Relaxed structures from a DFT study of the aqueous equilibrium [Zn(C2H7NO)(H2O)4]²⁺ ⇌ [Zn(C2H7NO)(OH)(H2O)]⁺ + 2 H2O + H⁺; ligand, in any protonation state: ethanolamine

They can include metastable forms and fragments. Learned potentials proposed many of the starting structures.

A dissolved species (2 C, 17 H, 1 N, 6 O and 1 Zn atoms, charge +2, singlet), relaxed in B3LYP-D4 in a continuum of water:
27
pbc="F F F"
Zn 0.407 -0.776 -0.536
N -0.768 -0.412 1.182
C -0.629 0.825 1.99
C -1.205 2.06 1.325
O -0.459 2.418 0.147
H -1.752 -0.53 0.92
H -0.559 -1.211 1.787
H -1.157 0.706 2.95
H 0.437 0.976 2.214
H -1.166 2.889 2.047
H -2.261 1.888 1.049
O 1.817 -2.061 0.48
O -0.752 0.532 -1.809
O 1.769 0.86 -0.214
O 1.493 -1.317 -2.314
O -0.785 -2.522 -0.995
H -0.639 3.343 -0.082
H 2.263 -1.638 1.232
H 1.426 -2.875 0.84
H -0.827 1.35 -1.263
H -1.661 0.227 -1.958
H 1.203 1.656 -0.1
H 2.332 1.039 -0.983
H 2.428 -1.531 -2.163
H 1.491 -0.634 -3.003
H -1.738 -2.457 -0.824
H -0.709 -2.805 -1.921

A dissolved species (2 C, 15 H, 1 N, 5 O and 1 Zn atoms, charge +2, singlet), relaxed in B3LYP-D4 in a continuum of water:
24
pbc="F F F"
Zn -0.118 0.36 0.553
N -1.353 -0.315 -0.996
C -0.708 -1.473 -1.656
C 0.77 -1.193 -1.853
O 1.316 -0.863 -0.561
H -1.505 0.438 -1.672
H -2.277 -0.577 -0.646
H -0.836 -2.348 -1.003
H -1.17 -1.7 -2.629
H 0.921 -0.345 -2.541
H 1.277 -2.081 -2.259
O 1.361 0.845 2
O 0.506 2.134 -0.523
O -1.566 1.502 1.618
O -0.6 -1.338 1.801
H 2.214 -0.506 -0.654
H 2.098 1.378 1.658
H 1.774 0.076 2.427
H 1.365 2.046 -0.968
H 0.585 2.931 0.026
H -2.167 2.019 1.057
H -1.193 2.138 2.251
H -0.797 -1.117 2.726
H 0.1 -2.01 1.842

A dissolved species (2 C, 13 H, 1 N, 4 O and 1 Zn atoms, charge +2, singlet), relaxed in B3LYP-D4 in a continuum of water:
21
pbc="F F F"
Zn -0.436 -0.232 0.595
N 1.264 0.868 0.294
C 1.837 0.556 -1.039
C 0.723 0.461 -2.063
O -0.226 -0.501 -1.56
H 1.029 1.864 0.355
H 1.954 0.696 1.029
H 2.357 -0.41 -0.962
H 2.565 1.319 -1.352
H 1.121 0.124 -3.032
H 0.223 1.434 -2.194
O -0.388 -2.26 0.836
O -0.718 -0.029 2.682
O -2.274 0.629 0.309
H -2.96 0.428 0.967
H -0.966 -2.633 1.523
H -0.01 -0.407 3.23
H -2.681 0.478 -0.56
H -1.04 -0.484 -2.089
H -0.547 -2.787 0.034
H -0.825 0.885 2.995

A dissolved species (2 C, 17 H, 1 N, 6 O and 1 Zn atoms, charge +2, singlet), relaxed in B3LYP-D4 in a continuum of water:
27
pbc="F F F"
Zn 0.614 0.736 0.308
N -0.277 -1.002 1.104
C -1.563 -1.541 0.596
C -1.45 -2.22 -0.755
O -1.111 -1.277 -1.789
H -0.399 -0.77 2.093
H 0.425 -1.749 1.094
H -1.957 -2.294 1.297
H -2.291 -0.718 0.549
H -0.684 -3.014 -0.721
H -2.42 -2.685 -0.989
O 1.435 -0.368 -1.355
O -0.125 2.069 1.838
O 2.355 0.422 1.553
O 1.679 2.46 -0.431
O -1.09 1.322 -0.888
H -1.311 0.532 -1.431
H 1.283 3.304 -0.16
H 0.632 -0.786 -1.749
H -1.094 2.116 1.883
H 2.734 -0.471 1.513
H -1.324 -1.657 -2.655
H 0.163 1.847 2.738
H -0.88 2.029 -1.518
H 1.753 2.51 -1.397
H 1.816 0.185 -2.056
H 3.087 1.02 1.329

A dissolved species (2 C, 17 H, 1 N, 6 O and 1 Zn atoms, charge +2, singlet), relaxed in B3LYP-D4 in a continuum of water:
27
pbc="F F F"
Zn -0.718 0.768 0.446
N 1.97 -0.494 -1.605
C 2.055 -1.713 -0.759
C 0.706 -2.131 -0.204
O 0.176 -1.211 0.76
H 1.572 0.384 -1.05
H 2.896 -0.242 -1.968
H 2.762 -1.504 0.058
H 2.462 -2.534 -1.366
H -0.042 -2.203 -1.005
H 0.813 -3.122 0.262
O -1.451 0.155 -1.498
O 0.986 1.489 -0.242
O -0.269 1.225 2.519
O -2.505 -0.175 1.18
O -1.931 2.569 0.372
H -1.155 0.732 -2.221
H -2.137 2.854 -0.533
H 0.678 1.358 2.683
H -2.32 -0.996 1.663
H 0.845 2.267 -0.8
H -3.02 0.375 1.793
H 1.366 -0.654 -2.419
H 0.737 -1.207 1.553
H -2.417 0.116 -1.577
H -0.552 0.559 3.168
H -1.508 3.337 0.789

A dissolved species with 12 outer waters (2 C, 39 H, 1 N, 17 O and 1 Zn atoms, charge +2, singlet), relaxed in B3LYP-D4 in a continuum of water:
60
pbc="F F F"
Zn -0.402 -0.388 -0.513
N -1.574 -1.134 -2.084
C -0.892 -2.25 -2.771
C 0.564 -1.893 -3.01
O 1.159 -1.581 -1.74
H -1.771 -0.38 -2.747
H -2.478 -1.44 -1.72
H -0.953 -3.137 -2.123
H -1.371 -2.495 -3.731
H 0.645 -1.016 -3.672
H 1.091 -2.739 -3.478
O 1.115 -0.014 0.858
O 0.286 1.382 -1.609
O -1.957 0.785 0.318
O -0.921 -2.035 0.794
H 1.914 -0.956 -1.868
H 1.855 0.596 0.628
H 1.517 -0.771 1.352
H 1.196 1.197 -1.937
H 0.381 2.112 -0.947
H -2.403 1.42 -0.307
H -1.651 1.304 1.101
H -0.837 -1.701 1.721
H -0.244 -2.739 0.684
O -0.896 -0.769 3.254
H -1.84 -0.891 3.535
H -0.355 -1.124 3.974
O -3.257 2.345 -1.432
H -3.235 3.292 -1.227
H -2.723 2.244 -2.259
O -1.604 1.786 -3.528
H -0.822 1.72 -2.929
H -1.386 2.475 -4.173
O -0.819 1.894 2.525
H -0.745 0.981 2.9
H -1.366 2.394 3.149
O 4.968 2.165 2.194
H 4.623 2.066 3.096
H 5.389 3.04 2.192
O 1.254 -3.59 0.111
H 1.344 -4.492 -0.23
H 1.345 -2.98 -0.66
O -3.558 -1.121 3.67
H -3.737 -1.16 2.697
H -4.028 -0.334 3.985
O 3.044 1.843 0.259
H 2.349 2.528 0.358
H 3.715 2 0.966
O -3.713 -1.278 0.923
H -3.206 -0.46 0.713
H -3.028 -1.962 0.823
O 2.214 -2.115 2.199
H 2.014 -2.79 1.51
H 3.181 -2.062 2.233
O 0.606 3.167 0.444
H 0.346 4.099 0.406
H 0.136 2.784 1.218
O 2.866 0.495 -2.069
H 3.512 0.693 -2.763
H 3.145 0.99 -1.26

A dissolved species with 12 outer waters (2 C, 41 H, 1 N, 18 O and 1 Zn atoms, charge +2, singlet), relaxed in B3LYP-D4 in a continuum of water:
63
pbc="F F F"
Zn 0.898 -0.426 0.02
N -0.48 -0.053 1.604
C -0.371 1.086 2.545
C -0.78 2.414 1.934
O 0.116 2.807 0.888
H -1.425 -0.062 1.209
H -0.422 -0.914 2.152
H -1.027 0.919 3.415
H 0.663 1.14 2.915
H -0.776 3.176 2.729
H -1.807 2.343 1.534
O 1.919 -1.973 1.071
O -0.087 1.122 -1.227
O 2.263 1.176 0.629
O 2.246 -0.894 -1.593
O -0.497 -1.883 -0.791
H 0.048 3.784 0.737
H 2.701 -1.597 1.536
H 1.364 -2.418 1.762
H -0.144 1.874 -0.589
H -1.011 0.812 -1.4
H 1.662 1.931 0.83
H 2.856 1.495 -0.097
H 3.192 -0.879 -1.286
H 2.187 -0.198 -2.287
H -1.224 -1.385 -1.244
H -0.055 -2.453 -1.469
O -2.435 -0.169 -1.542
H -2.954 -0.334 -0.714
H -3.058 -0.236 -2.302
O -1.938 -3.074 1.194
H -2.327 -3.918 0.918
H -1.404 -2.761 0.422
O -0.096 5.479 0.532
H -0.47 5.717 -0.331
H 0.762 5.933 0.56
O 4.815 -0.591 -0.758
H 4.72 -0.598 0.217
H 4.736 0.357 -0.998
O 1.838 1.358 -3.114
H 1.588 1.473 -4.043
H 1.009 1.417 -2.579
O 0.237 -3.126 2.875
H -0.589 -3.238 2.344
H 0.483 -4.017 3.164
O -3.555 -0.77 0.864
H -3.136 -1.639 1.047
H -4.526 -0.926 0.887
O 3.893 1.978 -1.419
H 3.246 1.911 -2.16
H 4.239 2.883 -1.438
O -6.304 -1.197 0.894
H -6.734 -0.878 1.703
H -6.757 -0.724 0.177
O 1.091 -3.181 -2.577
H 1.487 -3.992 -2.223
H 1.697 -2.453 -2.303
O 4.015 -0.443 1.95
H 3.439 0.325 1.732
H 4.412 -0.262 2.814
O -4.088 -0.352 -3.744
H -4.799 0.308 -3.766
H -4.547 -1.204 -3.812

A dissolved species (2 C, 14 H, 1 N, 5 O and 1 Zn atoms, charge +1, singlet), relaxed in B3LYP-D4 in a continuum of water:
23
pbc="F F F"
Zn 0.973 -0.102 -0.407
N -1.03 -0.572 -0.64
C -2.063 0.109 0.183
C -1.79 0.025 1.68
O -0.672 0.799 2.109
H -1.263 -0.448 -1.63
H -1.09 -1.583 -0.479
H -2.109 1.162 -0.13
H -3.05 -0.342 -0.013
H -2.681 0.405 2.204
H -1.655 -1.031 1.978
O 1.529 -0.485 1.415
O 2.14 0.678 -1.934
O 0.507 2.06 -0.046
O 1.629 -2.035 -1.243
H 1.178 -2.31 -2.058
H 0.025 1.962 0.808
H 2.303 0.033 1.676
H 1.82 1.509 -2.323
H 1.489 -2.766 -0.62
H 2.334 0.089 -2.682
H 0.174 0.269 1.992
H 1.303 2.574 0.163

A dissolved species (2 C, 12 H, 1 N, 4 O and 1 Zn atoms, charge +1, singlet), relaxed in B3LYP-D4 in a continuum of water:
20
pbc="F F F"
Zn -0.914 1.337 -0.137
N 0.978 0.863 -0.758
C 1.349 -0.558 -1
C 1.394 -1.398 0.261
O 0.08 -1.551 0.83
H 1.128 1.385 -1.628
H 1.638 1.274 -0.089
H 2.351 -0.6 -1.456
H 0.633 -0.983 -1.717
H 1.796 -2.388 -0.002
H 2.064 -0.936 1.007
O -0.721 0.823 1.877
O -1.93 2.905 -0.366
O -1.942 -0.406 -0.685
H -2.868 -0.438 -0.397
H -0.459 -0.127 1.809
H -1.625 3.41 -1.134
H -1.476 -1.129 -0.21
H 0.069 -2.33 1.406
H -1.544 0.846 2.391

A dissolved species (2 C, 10 H, 1 N, 3 O and 1 Zn atoms, charge +1, singlet), relaxed in B3LYP-D4 in a continuum of water:
17
pbc="F F F"
Zn -0.282 0.111 -1.225
N -0.005 -1.452 0.057
C 0.312 -0.891 1.395
C -0.616 0.272 1.694
O -0.502 1.197 0.589
H -0.851 -2.028 0.103
H 0.746 -2.073 -0.256
H 0.215 -1.652 2.183
H 1.355 -0.543 1.373
H -0.318 0.77 2.627
H -1.661 -0.067 1.777
O -1.534 0.387 -2.595
O 1.644 0.684 -1.723
H -1.213 1.049 -3.224
H 1.72 1.355 -2.422
H -1.197 1.873 0.632
H 2.186 1.009 -0.984

A dissolved species (2 C, 12 H, 1 N, 4 O and 1 Zn atoms, charge +1, singlet), relaxed in B3LYP-D4 in a continuum of water:
20
pbc="F F F"
Zn 0.935 -1.593 -0.198
N -1.41 1.033 -0.94
C -1.429 1.317 0.521
C -0.073 1.127 1.177
O 0.306 -0.251 1.33
H -2.347 1.144 -1.343
H -1.061 0.027 -1.181
H -2.179 0.658 0.982
H -1.75 2.359 0.661
H -0.095 1.6 2.17
H 0.722 1.602 0.584
O 1.772 -3.004 0.736
O -0.417 -1.34 -1.533
O 2.414 -0.28 -0.915
H -1.076 -2.049 -1.52
H 1.521 -3.863 0.366
H 3.134 -0.1 -0.288
H -0.796 1.693 -1.434
H 2.078 0.594 -1.179
H -0.25 -0.676 2.004

A dissolved species with 12 outer waters (2 C, 38 H, 1 N, 17 O and 1 Zn atoms, charge +1, singlet), relaxed in B3LYP-D4 in a continuum of water:
59
pbc="F F F"
Zn 0.047 -0.332 -0.589
N -1.777 -0.949 0.293
C -2.437 -0.181 1.374
C -1.533 0.074 2.574
O -0.407 0.895 2.266
H -2.451 -1.066 -0.473
H -1.58 -1.896 0.629
H -2.781 0.775 0.953
H -3.33 -0.72 1.733
H -2.123 0.586 3.349
H -1.186 -0.885 2.994
O 1.228 -0.597 0.96
O 1.215 0.557 -2.118
O -0.648 1.773 -0.312
O 0.093 -2.043 -1.806
H -0.587 -1.982 -2.531
H -0.672 1.782 0.673
H 2.139 -0.269 0.844
H 1.445 1.489 -1.888
H -0.124 -2.858 -1.281
H 2.089 0.081 -2.173
H 0.323 0.319 1.849
H 0.068 2.4 -0.579
O -1.751 -1.674 -3.745
H -2.541 -1.452 -3.201
H -1.405 -0.787 -4.009
O 2.965 2.998 1.133
H 3.62 3.681 1.345
H 2.311 3.004 1.883
O 1.041 -3.09 1.806
H 1.135 -2.132 1.513
H 0.583 -3.065 2.673
O 1.135 2.949 3.142
H 0.483 2.239 2.923
H 0.617 3.767 3.176
O -2.643 1.776 -2.171
H -2.015 1.87 -1.414
H -3.15 2.601 -2.204
O 3.877 0.479 0.555
H 4.593 0.238 1.162
H 3.632 1.41 0.782
O 1.55 3.092 -1.167
H 1.59 3.941 -1.631
H 2.126 3.17 -0.363
O -3.729 -0.736 -2.037
H -4.684 -0.767 -2.194
H -3.477 0.217 -2.089
O 3.646 -0.572 -1.976
H 3.601 -1.536 -1.879
H 3.819 -0.23 -1.066
O -0.441 -4.122 -0.169
H -0.054 -4.972 -0.427
H 0.105 -3.805 0.606
O -0.769 0.903 -4.094
H 0.002 0.779 -3.501
H -1.449 1.305 -3.511
O -0.261 -3.126 4.312
H -1.189 -2.862 4.206
H 0.114 -2.443 4.891

A dissolved species with 12 outer waters (2 C, 34 H, 1 N, 15 O and 1 Zn atoms, charge +1, singlet), relaxed in B3LYP-D4 in a continuum of water:
53
pbc="F F F"
Zn -0.66 0.366 0.099
N -0.352 -1.433 0.994
C -0.373 -1.226 2.46
C -1.434 -0.2 2.822
O -1.174 0.989 2.045
H -1.133 -2.053 0.729
H 0.516 -1.908 0.709
H -0.576 -2.166 2.996
H 0.617 -0.861 2.77
H -1.389 0.04 3.894
H -2.442 -0.574 2.579
O -2.117 0.545 -1.148
O 0.752 1.657 -0.449
H -1.805 0.208 -2.008
H 1.008 1.613 -1.408
H -1.972 1.608 2.05
H 1.602 1.674 0.087
O -3.217 2.9 -0.813
H -2.596 3.593 -1.081
H -2.761 2.03 -1.036
O 2.91 1.697 1.047
H 2.435 1.665 1.909
H 3.314 0.814 0.89
O -0.5 -0.578 -3.285
H -0.787 -0.733 -4.198
H 0.132 0.177 -3.335
O 3.469 -0.375 -2.57
H 2.856 -1.156 -2.679
H 4.185 -0.503 -3.212
O 2.113 -2.736 0.078
H 2.851 -2.088 0.185
H 2.452 -3.584 0.401
O -3.262 2.536 1.867
H -3.191 3.384 2.331
H -3.273 2.76 0.896
O 1.223 1.886 3.23
H 1.177 2.819 3.489
H 0.359 1.698 2.801
O 1.44 1.371 -3.027
H 2.277 0.843 -2.968
H 1.632 2.139 -3.586
O 3.957 -0.702 0.117
H 3.915 -0.543 -0.86
H 4.884 -0.91 0.309
O -2.859 -3.02 0.608
H -2.968 -3.624 -0.141
H -3.386 -2.217 0.367
O 1.633 -2.34 -2.634
H 1.671 -2.549 -1.673
H 0.812 -1.819 -2.778
O -4.168 -0.712 -0.071
H -4.393 -0.182 0.708
H -3.402 -0.224 -0.507

A dissolved species with 12 outer waters (2 C, 40 H, 1 N, 18 O and 1 Zn atoms, charge +1, singlet), relaxed in B3LYP-D4 in a continuum of water:
62
pbc="F F F"
Zn -0.546 0.169 -1.066
N -2.618 -0.348 -0.779
C -3.566 0.522 -0.044
C -3.217 0.688 1.431
O -2.003 1.398 1.659
H -2.98 -0.502 -1.723
H -2.611 -1.275 -0.342
H -3.583 1.505 -0.538
H -4.587 0.107 -0.098
H -4.033 1.248 1.914
H -3.163 -0.306 1.913
O -0.167 -0.142 0.882
O 1.61 0.576 -1.38
O -0.936 2.389 -0.668
O -0.084 -1.855 -1.843
H 0.694 -1.75 -2.442
H -1.387 2.332 0.205
H 0.717 0.125 1.166
H 2.07 -0.073 -0.777
H 0.221 -2.459 -1.121
H 1.83 0.25 -2.277
H -1.219 0.775 1.407
H -0.057 2.802 -0.49
O -0.841 0.655 -3.142
H -1.44 1.435 -3.223
H -1.313 -0.103 -3.558
O 2.882 -0.224 2.673
H 2.18 -0.596 3.252
H 2.619 0.726 2.586
O 1.929 2.359 2.541
H 1.05 2.184 2.942
H 1.769 2.612 1.606
O -2.314 2.972 -2.945
H -3.264 2.834 -2.811
H -1.917 2.926 -2.042
O 0.678 -0.941 4.29
H 0.812 -1.108 5.235
H 0.23 -0.063 4.237
O 2.821 -1.282 0.174
H 2.881 -0.924 1.099
H 2.19 -2.037 0.224
O -0.449 1.57 3.88
H -0.776 2.108 4.617
H -1.174 1.56 3.206
O 4.307 -2.014 -2.009
H 5.086 -1.454 -2.145
H 3.924 -1.722 -1.147
O 2.097 -1.244 -3.42
H 2.954 -1.567 -3.041
H 2.156 -1.365 -4.379
O -0.635 -2.343 2.191
H -0.212 -2.115 3.043
H -0.516 -1.486 1.666
O 0.917 -3.31 0.237
H 0.367 -3.115 1.045
H 1.095 -4.262 0.237
O -1.925 -1.791 -3.899
H -2.851 -1.906 -3.637
H -1.4 -2.065 -3.114
O 1.662 3.004 -0.179
H 2.189 3.719 -0.566
H 1.85 2.194 -0.711
